Relaxed crystal structures

TaCoSi2 (P4/nmm), relaxed in r2SCAN:
{"group": "P4/nmm", "origin": 2, "cell": {"a": 3.515, "c": 8.639}, "sites": [["Ta", "2c", 0.25, 0.25, 0.2691], ["Co", "2a", 0.75, 0.25, 0], ["Si", "2c", 0.25, 0.25, 0.5711], ["Si", "2c", 0.25, 0.25, 0.8465]]}

TaCoSi2 (Pbam), relaxed in r2SCAN:
{"group": "Pbam", "cell": {"a": 8.682, "b": 9.513, "c": 7.49}, "sites": [["Ta", "8i", 0.3278, 0.0487, 0.2558], ["Ta", "4h", 0.8288, 0.1811, 0.5], ["Co", "4e", 0, 0, 0.2528], ["Co", "8i", 0.0878, 0.2541, 0.2473], ["Si", "8i", 0.8373, 0.1804, 0.153], ["Si", "4g", 0.1171, 0.1007, 0], ["Si", "4h", 0.1164, 0.1071, 0.5], ["Si", "4g", 0.0411, 0.3807, 0], ["Si", "4h", 0.04, 0.3802, 0.5]]}

TaCoSi2 (Immm), relaxed in r2SCAN:
{"group": "Immm", "cell": {"a": 16.482, "b": 7.52, "c": 4.972}, "sites": [["Ta", "8n", 0.4057, 0.2428, 0], ["Ta", "4f", 0.139, 0.5, 0], ["Co", "8k", 0.25, 0.25, 0.25], ["Co", "4g", 0, 0.2472, 0], ["Si", "8n", 0.1371, 0.153, 0], ["Si", "4e", 0.2869, 0, 0], ["Si", "4f", 0.2954, 0.5, 0], ["Si", "4i", 0, 0, 0.2615], ["Si", "4j", 0.5, 0, 0.2419]]}

TaCoSi2 (Cmce), relaxed in r2SCAN:
{"group": "Cmce", "cell": {"a": 4.978, "b": 18.089, "c": 13.673}, "sites": [["Ta", "8f", 0, 0.2011, 0.1853], ["Ta", "8f", 0, 0.622, 0.0812], ["Ta", "8f", 0, 0.4665, 0.1713], ["Co", "8c", 0.25, 0.25, 0], ["Co", "8e", 0.25, 0.8369, 0.25], ["Co", "8f", 0, 0.0428, 0.1238], ["Si", "8d", 0.2623, 0, 0], ["Si", "8e", 0.25, 0.0838, 0.25], ["Si", "8f", 0, 0.1402, 0.009], ["Si", "8f", 0, 0.9131, 0.1451], ["Si", "8f", 0, 0.2367, 0.8575], ["Si", "8f", 0, 0.3306, 0.102]]}

TaCoSi2 (P1), relaxed in r2SCAN:
{"group": "P1", "cell": {"a": 12.52, "b": 12.515, "c": 4.916, "alpha": 90.01, "beta": 90.21, "gamma": 89.16}, "sites": [["Si", "1a", 0.139, 0.139, 0], ["Ta", "1a", 0.9005, 0.1657, 0.0072], ["Ta", "1a", 0.1681, 0.9062, -0.0027], ["Ta", "1a", 0.8931, 0.8915, 0.0096], ["Ta", "1a", 0.6697, 0.6691, 0.4969], ["Ta", "1a", 0.4013, 0.6719, 0.5016], ["Ta", "1a", 0.6666, 0.3994, 0.5068], ["Ta", "1a", 0.4026, 0.4039, 0.5038], ["Ta", "1a", 0.0426, 0.2197, 0.5063], ["Ta", "1a", 0.0313, 0.8381, 0.4952], ["Ta", "1a", 0.219, 0.0455, 0.4944], ["Ta", "1a", 0.8379, 0.0351, 0.5058], ["Ta", "1a", 0.5298, 0.7273, 0.0019], ["Ta", "1a", 0.5356, 0.3472, 0.006], ["Ta", "1a", 0.7266, 0.5342, 0.0137], ["Ta", "1a", 0.3463, 0.5377, 0.0012], ["Co", "1a", 0.1862, 0.3935, 0.2549], ["Co", "1a", 0.1867, 0.3928, 0.7511], ["Co", "1a", 0.8873, 0.3885, 0.2621], ["Co", "1a", 0.8924, 0.376, 0.7614], ["Co", "1a", 0.1794, 0.6871, 0.2486], ["Co", "1a", 0.1885, 0.687, 0.7474], ["Si", "1a", 0.8819, 0.6827, 0.2527], ["Co", "1a", 0.8843, 0.6802, 0.7524], ["Co", "1a", 0.3892, 0.1889, 0.2542], ["Co", "1a", 0.3901, 0.189, 0.7505], ["Co", "1a", 0.684, 0.1843, 0.2552], ["Co", "1a", 0.6844, 0.1844, 0.7547], ["Co", "1a", 0.3825, 0.892, 0.2515], ["Co", "1a", 0.3823, 0.8919, 0.7503], ["Co", "1a", 0.6811, 0.8839, 0.2534], ["Co", "1a", 0.6768, 0.889, 0.7539], ["Si", "1a", 0.3252, 0.3279, 0.0031], ["Si", "1a", 0.7465, 0.3246, 0.0093], ["Si", "1a", 0.3239, 0.7492, 0.0052], ["Si", "1a", 0.7341, 0.7447, -0.0141], ["Si", "1a", 0.2483, 0.2515, 0.5024], ["Si", "1a", 0.8275, 0.2427, 0.5015], ["Si", "1a", 0.2422, 0.8307, 0.4963], ["Si", "1a", 0.8193, 0.83, 0.5204], ["Si", "1a", 0.0451, 0.3237, 0.0085], ["Si", "1a", 0.0413, 0.7409, -0.0173], ["Si", "1a", 0.3279, 0.0454, -0.0015], ["Si", "1a", 0.7325, 0.0346, 0.0066], ["Si", "1a", 0.5362, 0.2372, 0.5043], ["Si", "1a", 0.5312, 0.8369, 0.5003], ["Si", "1a", 0.2399, 0.539, 0.5002], ["Si", "1a", 0.8293, 0.5242, 0.5296], ["Si", "1a", 0.1305, 0.5391, 0.0017], ["Si", "1a", 0.9446, 0.5245, -0.012], ["Si", "1a", 0.5354, 0.1317, 0.0049], ["Si", "1a", 0.53, 0.9435, 0.0064], ["Si", "1a", 0.4386, 0.0389, 0.5011], ["Si", "1a", 0.6264, 0.0367, 0.4992], ["Si", "1a", 0.0356, 0.4398, 0.5033], ["Si", "1a", 0.0421, 0.6258, 0.5215], ["Si", "1a", 0.0223, 0.0241, 0.2566], ["Si", "1a", 0.022, 0.0231, 0.7488], ["Si", "1a", 0.5351, 0.5367, 0.2544], ["Si", "1a", 0.536, 0.5372, 0.7535]]}

TaCoSi2 (Pnma), relaxed in r2SCAN:
{"group": "Pbnm", "cell": {"a": 8.552, "b": 9.551, "c": 7.52}, "sites": [["Ta", "8d", 0.3295, 0.049, 0.017], ["Ta", "4c", 0.8325, 0.1817, 0.75], ["Co", "4a", 0, 0, 0], ["Co", "8d", 0.089, 0.2552, -0.0005], ["Si", "8d", 0.8365, 0.1806, 0.0958], ["Si", "4c", 0.1108, 0.1066, 0.25], ["Si", "4c", 0.1268, 0.102, 0.75], ["Si", "4c", 0.0295, 0.3777, 0.25], ["Si", "4c", 0.0562, 0.3837, 0.75]]}

TaCoSi2 (Pnnm), relaxed in r2SCAN:
{"group": "Pnnm", "cell": {"a": 8.58, "b": 9.604, "c": 7.491}, "sites": [["Ta", "8h", 0.3295, 0.0479, 0.2495], ["Ta", "4g", 0.8286, 0.186, 0.5], ["Co", "4e", 0, 0, 0.2504], ["Co", "8h", 0.0888, 0.2536, 0.2524], ["Si", "8h", 0.8378, 0.1801, 0.1532], ["Si", "4g", 0.114, 0.103, 0], ["Si", "4g", 0.1185, 0.1015, 0.5], ["Si", "4g", 0.0319, 0.3772, 0], ["Si", "4g", 0.0496, 0.3834, 0.5]]}

TaCoSi2 (Cmcm), relaxed in r2SCAN:
{"group": "Cmcm", "cell": {"a": 4.993, "b": 16.298, "c": 7.532}, "sites": [["Ta", "8f", 0, 0.4062, 0.0171], ["Ta", "4c", 0, 0.1361, 0.75], ["Co", "8d", 0.25, 0.25, 0], ["Co", "4a", 0, 0, 0], ["Si", "8f", 0, 0.1373, 0.0958], ["Si", "4c", 0, 0.2854, 0.25], ["Si", "4c", 0, 0.2959, 0.75], ["Si", "8g", 0.2609, 0.0072, 0.25]]}

TaFeSi2 (Cmce), no spin, relaxed in r2SCAN:
{"group": "Cmce", "cell": {"a": 5.016, "b": 18.028, "c": 13.654}, "sites": [["Ta", "8f", 0, 0.2022, 0.1842], ["Ta", "8f", 0, 0.6245, 0.085], ["Ta", "8f", 0, 0.4677, 0.1745], ["Fe", "8c", 0.25, 0.25, 0], ["Fe", "8e", 0.25, 0.8378, 0.25], ["Fe", "8f", 0, 0.0427, 0.1237], ["Si", "8d", 0.2605, 0, 0], ["Si", "8e", 0.25, 0.0847, 0.25], ["Si", "8f", 0, 0.1408, 0.0098], ["Si", "8f", 0, 0.9136, 0.1459], ["Si", "8f", 0, 0.235, 0.8573], ["Si", "8f", 0, 0.3314, 0.1019]]}
